Relaxed structures: R-3m RbErS2(10-14) on F-43m SiC(110)

3 cells of RbErS2(10-14) on 8 of SiC(110), with [20-2-1] along [001]; the film is strained by +2.6% and −2.2% in the plane and +0.3% along its normal. The learned potential PET-MAD placed the film on the substrate, for up to three pairs of terminations. DFT then relaxed up to 6 Å on each side of the interface, with the rest of the substrate held and the rest of the film rigid, and the same atoms of each slab alone.

The interface (96 C, 21 Er, 21 Rb, 42 S and 96 Si atoms), relaxed in r2SCAN+rVV10:
276
Lattice="0 8.7007 0 -12.3046 0 0 0 0 51.2" pbc="T T F"
C -9.231 1.129 6.805
C -6.155 1.129 6.805
C -3.079 1.129 6.805
C -0.002 1.129 6.805
C -9.231 5.479 6.805
C -6.155 5.479 6.805
C -3.079 5.479 6.805
C -0.002 5.479 6.805
Si -10.77 1.952 7.042
Si -7.694 1.952 7.042
Si -4.618 1.952 7.042
Si -1.542 1.952 7.042
Si -10.77 6.303 7.042
Si -7.694 6.303 7.042
Si -4.618 6.303 7.042
Si -1.542 6.303 7.042
Si -9.23 0.003 8.274
Si -6.154 0.003 8.274
Si -3.077 0.003 8.274
Si -0.001 0.003 8.274
C -10.768 3.291 8.312
C -7.692 3.291 8.312
C -4.616 3.291 8.312
C -1.54 3.291 8.312
Si -9.23 4.353 8.274
Si -6.154 4.353 8.274
Si -3.077 4.353 8.274
Si -0.001 4.353 8.274
C -10.768 7.641 8.312
C -7.692 7.641 8.312
C -4.616 7.641 8.312
C -1.54 7.641 8.312
C -9.23 1.085 9.856
C -6.154 1.085 9.856
C -3.078 1.085 9.856
C -0.002 1.085 9.856
Si -10.768 2.173 9.882
Si -7.692 2.173 9.882
Si -4.616 2.173 9.882
Si -1.539 2.173 9.882
C -9.23 5.435 9.856
C -6.154 5.435 9.856
C -3.078 5.435 9.856
C -0.002 5.435 9.856
Si -10.768 6.523 9.882
Si -7.692 6.523 9.882
Si -4.616 6.523 9.882
Si -1.539 6.523 9.882
Si -9.229 0.003 11.397
Si -6.153 0.003 11.397
Si -3.077 0.003 11.397
Si -0.001 0.003 11.397
C -10.768 3.267 11.401
C -7.692 3.267 11.401
C -4.616 3.267 11.401
C -1.54 3.267 11.401
Si -9.229 4.353 11.397
Si -6.153 4.353 11.397
Si -3.077 4.353 11.397
Si -0.001 4.353 11.397
C -10.768 7.617 11.401
C -7.692 7.617 11.401
C -4.616 7.617 11.401
C -1.54 7.617 11.401
C -9.229 1.088 12.935
C -6.152 1.088 12.935
C -3.076 1.088 12.935
C 0 1.088 12.935
Si -10.767 2.175 12.935
Si -7.69 2.175 12.935
Si -4.614 2.175 12.935
Si -1.538 2.175 12.935
C -9.229 5.438 12.935
C -6.152 5.438 12.935
C -3.076 5.438 12.935
C 0 5.438 12.935
Si -10.767 6.526 12.935
Si -7.69 6.526 12.935
Si -4.614 6.526 12.935
Si -1.538 6.526 12.935
Si -9.229 0 14.473
Si -6.152 0 14.473
Si -3.076 0 14.473
Si 0 0 14.473
C -10.767 3.263 14.473
C -7.69 3.263 14.473
C -4.614 3.263 14.473
C -1.538 3.263 14.473
Si -9.229 4.35 14.473
Si -6.152 4.35 14.473
Si -3.076 4.35 14.473
Si 0 4.35 14.473
C -10.767 7.613 14.473
C -7.69 7.613 14.473
C -4.614 7.613 14.473
C -1.538 7.613 14.473
C -9.229 1.088 16.011
C -6.152 1.088 16.011
C -3.076 1.088 16.011
C 0 1.088 16.011
Si -10.767 2.175 16.011
Si -7.69 2.175 16.011
Si -4.614 2.175 16.011
Si -1.538 2.175 16.011
C -9.229 5.438 16.011
C -6.152 5.438 16.011
C -3.076 5.438 16.011
C 0 5.438 16.011
Si -10.767 6.526 16.011
Si -7.69 6.526 16.011
Si -4.614 6.526 16.011
Si -1.538 6.526 16.011
Si -9.229 0 17.549
Si -6.152 0 17.549
Si -3.076 0 17.549
Si 0 0 17.549
C -10.767 3.263 17.549
C -7.69 3.263 17.549
C -4.614 3.263 17.549
C -1.538 3.263 17.549
Si -9.229 4.35 17.549
Si -6.152 4.35 17.549
Si -3.076 4.35 17.549
Si 0 4.35 17.549
C -10.767 7.613 17.549
C -7.69 7.613 17.549
C -4.614 7.613 17.549
C -1.538 7.613 17.549
C -3.076 5.454 19.049
C -12.294 1.089 19.098
C -9.228 1.085 19.114
C -6.163 1.089 19.098
C -3.076 1.096 19.076
Si -10.757 2.18 19.108
Si -7.7 2.18 19.108
Si -4.627 2.167 19.077
Si -1.525 2.167 19.077
C -12.297 5.44 19.089
C -9.229 5.434 19.123
C -6.159 5.44 19.089
Si -10.757 6.539 19.112
Si -7.7 6.539 19.112
Si -4.627 6.53 19.072
Si -1.525 6.53 19.072
Si -3.076 4.329 20.523
Si -12.293 0.007 20.649
Si -6.164 0.007 20.649
C -4.616 3.252 20.602
C -1.536 3.251 20.602
Si -12.293 4.337 20.611
Si -6.164 4.337 20.61
C -4.629 7.619 20.586
C -1.524 7.619 20.586
Si -3.076 8.679 20.576
Si -9.228 0.014 20.689
C -10.763 3.254 20.667
C -7.694 3.253 20.667
Si -9.228 4.357 20.695
C -10.761 7.612 20.659
C -7.696 7.612 20.659
C -3.076 5.496 22
Si -4.627 6.523 22.12
Si -1.525 6.523 22.12
C -6.129 1.109 22.227
C -3.076 1.087 22.157
C -0.023 1.108 22.227
Si -4.601 2.163 22.163
Si -1.551 2.163 22.163
C -6.153 5.45 22.162
C 0.001 5.45 22.162
C -9.229 1.128 22.283
Si -10.783 2.176 22.254
Si -7.674 2.176 22.254
C -9.228 5.459 22.295
Si -10.768 6.565 22.272
Si -7.688 6.565 22.272
Si -3.076 4.233 23.238
Si -3.076 8.387 23.358
Si -6.091 4.208 23.506
Si -0.062 4.208 23.506
C -4.59 7.527 23.621
C -1.562 7.527 23.621
C -4.523 3.312 23.661
C -1.629 3.312 23.661
C -10.807 7.678 23.712
C -7.649 7.678 23.712
Si -6.067 8.579 23.687
Si -0.085 8.579 23.687
C -10.824 3.311 23.78
C -7.633 3.311 23.78
Si -9.228 4.253 23.769
Si -9.228 8.595 23.765
S -5.364 0.834 25.699
S -0.788 0.834 25.699
Er -3.076 2.679 25.724
S -9.228 0.843 25.833
Er -11.236 2.674 26.091
Er -7.22 2.674 26.091
S -9.228 4.591 26.193
Rb -3.076 6.91 26.212
S -5.179 4.446 26.418
S -0.972 4.446 26.418
Rb -11.332 6.946 26.391
Rb -7.124 6.946 26.391
S -3.076 2.445 28.627
S -11.222 2.492 28.838
S -7.234 2.492 28.838
Rb -5.133 8.634 29.036
Rb -1.018 8.634 29.037
Er -5.111 4.241 29.09
Er -1.04 4.241 29.09
Rb -9.228 8.626 29.084
Er -9.228 4.302 29.167
S -11.275 6.072 29.408
S -7.181 6.072 29.408
S -3.076 6.066 29.37
S -9.228 4.178 31.833
S -5.126 4.178 31.833
S -1.025 4.178 31.833
Rb -11.278 1.639 32.074
Rb -7.177 1.639 32.074
Rb -3.075 1.639 32.074
Er -11.279 5.99 32.074
Er -7.177 5.99 32.074
Er -3.076 5.99 32.074
S -9.228 7.802 32.316
S -5.126 7.802 32.316
S -1.025 7.802 32.316
S -11.279 5.934 34.802
S -7.177 5.934 34.802
S -3.076 5.934 34.802
Rb -9.227 3.396 35.044
Rb -5.126 3.396 35.044
Rb -1.024 3.396 35.044
Er -9.228 7.747 35.043
Er -5.126 7.747 35.043
Er -1.025 7.747 35.043
S -11.279 0.858 35.285
S -7.177 0.858 35.285
S -3.076 0.858 35.285
S -9.228 7.691 37.771
S -5.126 7.691 37.771
S -1.025 7.691 37.771
Er -11.279 0.803 38.012
Er -7.177 0.803 38.012
Er -3.076 0.803 38.012
Rb -11.278 5.153 38.013
Rb -7.177 5.153 38.013
Rb -3.075 5.153 38.013
S -9.228 2.615 38.254
S -5.126 2.615 38.254
S -1.025 2.615 38.254
S -11.28 0.731 40.801
S -7.179 0.731 40.801
S -3.077 0.731 40.801
Er -9.23 2.531 41.028
Er -5.128 2.531 41.028
Er -1.026 2.531 41.028
Rb -9.227 6.96 41.04
Rb -5.125 6.96 41.04
Rb -1.024 6.96 41.04
S -11.28 4.413 41.151
S -7.179 4.413 41.151
S -3.077 4.413 41.151
S -9.229 2.599 43.784
S -5.128 2.599 43.784
S -1.026 2.599 43.784
Er -11.28 4.484 43.79
Er -7.179 4.484 43.79
Er -3.077 4.484 43.79
S -9.228 6.173 44.243
S -5.127 6.173 44.243
S -1.025 6.173 44.243
Rb -11.276 0.069 44.304
Rb -7.174 0.069 44.304
Rb -3.072 0.069 44.304

The strained slab of R-3m RbErS2(10-14) alone (21 Er, 21 Rb and 42 S atoms), relaxed in r2SCAN+rVV10:
84
Lattice="0 8.7007 0 -12.3046 0 0 0 0 32" pbc="T T F"
Rb -11.277 6.813 6.787
Rb -7.176 6.813 6.787
Rb -3.074 6.813 6.787
S -9.227 0.745 6.871
S -5.125 0.745 6.871
S -1.024 0.745 6.871
Er -11.278 2.41 7.335
Er -7.176 2.41 7.335
Er -3.075 2.41 7.335
S -9.227 4.267 7.332
S -5.125 4.267 7.332
S -1.024 4.267 7.332
S -11.277 2.473 9.921
S -7.176 2.473 9.921
S -3.074 2.473 9.921
Rb -9.227 8.598 10.042
Rb -5.125 8.598 10.042
Rb -1.024 8.598 10.042
Er -9.227 4.33 10.056
Er -5.125 4.33 10.056
Er -1.024 4.33 10.056
S -11.277 6.103 10.28
S -7.176 6.103 10.28
S -3.074 6.103 10.28
S -9.227 4.229 12.789
S -5.125 4.229 12.789
S -1.024 4.229 12.789
Rb -11.277 1.691 13.03
Rb -7.176 1.691 13.03
Rb -3.074 1.691 13.03
Er -11.278 6.041 13.03
Er -7.176 6.041 13.03
Er -3.075 6.041 13.03
S -9.227 7.853 13.272
S -5.125 7.853 13.272
S -1.024 7.853 13.272
S -11.278 5.986 15.758
S -7.176 5.986 15.758
S -3.075 5.986 15.758
Rb -9.226 3.447 16
Rb -5.125 3.447 16
Rb -1.023 3.447 16
Er -9.227 7.798 15.999
Er -5.125 7.798 15.999
Er -1.024 7.798 15.999
S -11.278 0.909 16.241
S -7.176 0.909 16.241
S -3.075 0.909 16.241
S -9.227 7.742 18.727
S -5.125 7.742 18.727
S -1.024 7.742 18.727
Er -11.278 0.854 18.968
Er -7.176 0.854 18.968
Er -3.075 0.854 18.968
Rb -11.277 5.204 18.969
Rb -7.176 5.204 18.969
Rb -3.074 5.204 18.969
S -9.227 2.666 19.21
S -5.125 2.666 19.21
S -1.024 2.666 19.21
S -11.279 0.782 21.757
S -7.178 0.782 21.757
S -3.076 0.782 21.757
Er -9.229 2.582 21.984
Er -5.127 2.582 21.984
Er -1.026 2.582 21.984
Rb -9.226 7.011 21.996
Rb -5.124 7.011 21.996
Rb -1.023 7.011 21.996
S -11.279 4.465 22.108
S -7.178 4.465 22.108
S -3.076 4.465 22.108
S -9.228 2.65 24.74
S -5.127 2.65 24.74
S -1.025 2.65 24.74
Er -11.279 4.535 24.746
Er -7.178 4.535 24.746
Er -3.076 4.535 24.746
S -9.227 6.224 25.199
S -5.125 6.224 25.199
S -1.024 6.224 25.199
Rb -11.275 0.12 25.26
Rb -7.173 0.12 25.26
Rb -3.071 0.12 25.26
